Relaxed point defects in HfZr2O6 (Pnnm)

Each is one defect in a periodic cell, named by the atoms that it adds and removes. Nearby atoms may have rearranged, and its site needn't be the most stable one. Unless it was free, the lattice is the bulk crystal's, which may come from another functional.

One O vacancy (Hf14O83Zr28), relaxed in r2SCAN:
125
Lattice="0 -9.7158 -3.2447 0 4.8579 -9.7341 14.5756 -14.5737 0" pbc="T T T"
Zr 4.866 -9.715 -12.974
O 13.639 -18.491 -11.363
Zr 12.16 -16.99 -11.368
O 10.657 -15.508 -11.359
O 8.764 -13.615 -11.363
Hf 7.286 -12.143 -11.35
O 5.813 -10.673 -11.353
O 3.918 -8.779 -11.352
Zr 2.421 -7.296 -11.358
O 0.94 -5.801 -11.361
O 5.813 -5.813 -11.355
O 8.76 -8.761 -11.347
O 13.107 -16.042 -9.76
Zr 9.7 -14.56 -9.735
O 11.201 -13.079 -9.734
O 8.232 -11.209 -9.729
O 13.105 -11.191 -9.725
Zr 4.869 -9.719 -9.727
Zr 9.715 -9.715 -9.731
O 6.353 -8.225 -9.731
O 11.202 -8.219 -9.745
O 3.366 -6.352 -9.736
O 8.233 -6.34 -9.736
Hf 0.002 -4.866 -9.743
Zr 4.864 -4.864 -9.734
O 1.475 -3.387 -9.739
O 6.353 -3.375 -9.731
O 3.369 -1.49 -9.734
Hf 0.001 0.003 -9.741
O 1.475 1.473 -9.737
O 13.624 -18.488 -8.131
Zr 12.151 -17.007 -8.132
O 10.67 -15.524 -8.135
O 8.773 -13.626 -8.096
O 13.629 -13.644 -8.114
Hf 7.301 -12.151 -8.101
Zr 12.147 -12.15 -8.11
O 5.819 -10.673 -8.11
O 10.66 -10.652 -8.104
O 3.916 -8.779 -8.11
O 8.767 -8.757 -8.107
Zr 2.415 -7.288 -8.113
Hf 7.292 -7.286 -8.113
O 0.934 -5.794 -8.111
O 5.814 -5.814 -8.111
O 3.918 -3.921 -8.111
Zr 2.419 -2.435 -8.115
O 0.929 -0.948 -8.114
O 13.113 -20.923 -6.497
Hf 14.544 -19.418 -6.495
O 8.213 -16.056 -6.485
O 13.068 -16.079 -6.493
Zr 9.737 -14.627 -6.487
Hf 14.567 -14.585 -6.494
O 6.353 -13.083 -6.485
O 11.205 -13.095 -6.487
O 3.37 -11.208 -6.494
O 8.233 -11.196 -6.48
O 13.101 -11.195 -6.492
Zr 4.869 -9.722 -6.488
Zr 9.718 -9.704 -6.485
O 1.475 -8.242 -6.492
O 6.357 -8.231 -6.487
O 11.208 -8.223 -6.505
O 3.373 -6.351 -6.495
O 8.223 -6.341 -6.486
Zr 4.867 -4.86 -6.489
O 1.464 -3.382 -6.494
O 6.357 -3.374 -6.482
O 3.37 -1.493 -6.493
O 1.462 1.465 -6.491
O 13.625 -18.487 -4.86
Zr 12.149 -17.008 -4.853
O 8.771 -13.627 -4.877
O 13.63 -13.645 -4.873
Zr 12.151 -12.151 -4.871
Hf 7.304 -12.147 -4.861
O 5.816 -10.674 -4.865
O 10.681 -10.625 -4.852
O 3.917 -8.778 -4.868
O 8.786 -8.738 -4.852
Zr 2.421 -7.281 -4.871
Hf 7.281 -7.284 -4.866
O 0.936 -5.791 -4.88
O 5.811 -5.813 -4.864
O 3.916 -3.921 -4.868
Zr 2.421 -2.435 -4.873
O 0.929 -0.949 -4.874
O 10.668 -15.525 -4.839
O 13.104 -20.904 -3.256
Zr 9.721 -19.424 -3.245
O 11.209 -17.94 -3.234
O 8.22 -16.059 -3.241
O 13.107 -16.041 -3.228
Zr 9.695 -14.563 -3.24
O 6.356 -13.089 -3.242
O 11.197 -13.078 -3.247
O 3.371 -11.21 -3.244
O 8.238 -11.203 -3.242
Hf 0.003 -9.714 -3.247
Zr 4.864 -9.72 -3.248
Zr 9.734 -9.682 -3.242
O 1.476 -8.239 -3.249
O 6.351 -8.23 -3.242
O 3.371 -6.346 -3.248
Hf 0.007 -4.861 -3.247
Zr 4.867 -4.854 -3.242
O 1.476 -3.384 -3.248
Hf 0.004 0 -3.248
O 13.642 -18.487 -1.628
Zr 12.162 -16.989 -1.617
O 10.659 -15.508 -1.62
O 13.639 -13.632 -1.625
Hf 7.292 -12.137 -1.623
Zr 12.157 -12.148 -1.63
O 10.684 -10.623 -1.638
O 3.92 -8.777 -1.621
O 8.783 -8.741 -1.633
Zr 2.426 -7.289 -1.624
Hf 7.28 -7.287 -1.618
O 0.944 -5.797 -1.628
O 5.809 -5.815 -1.619
O 3.919 -3.918 -1.62
Zr 2.424 -2.428 -1.626
O 0.943 -0.939 -1.625
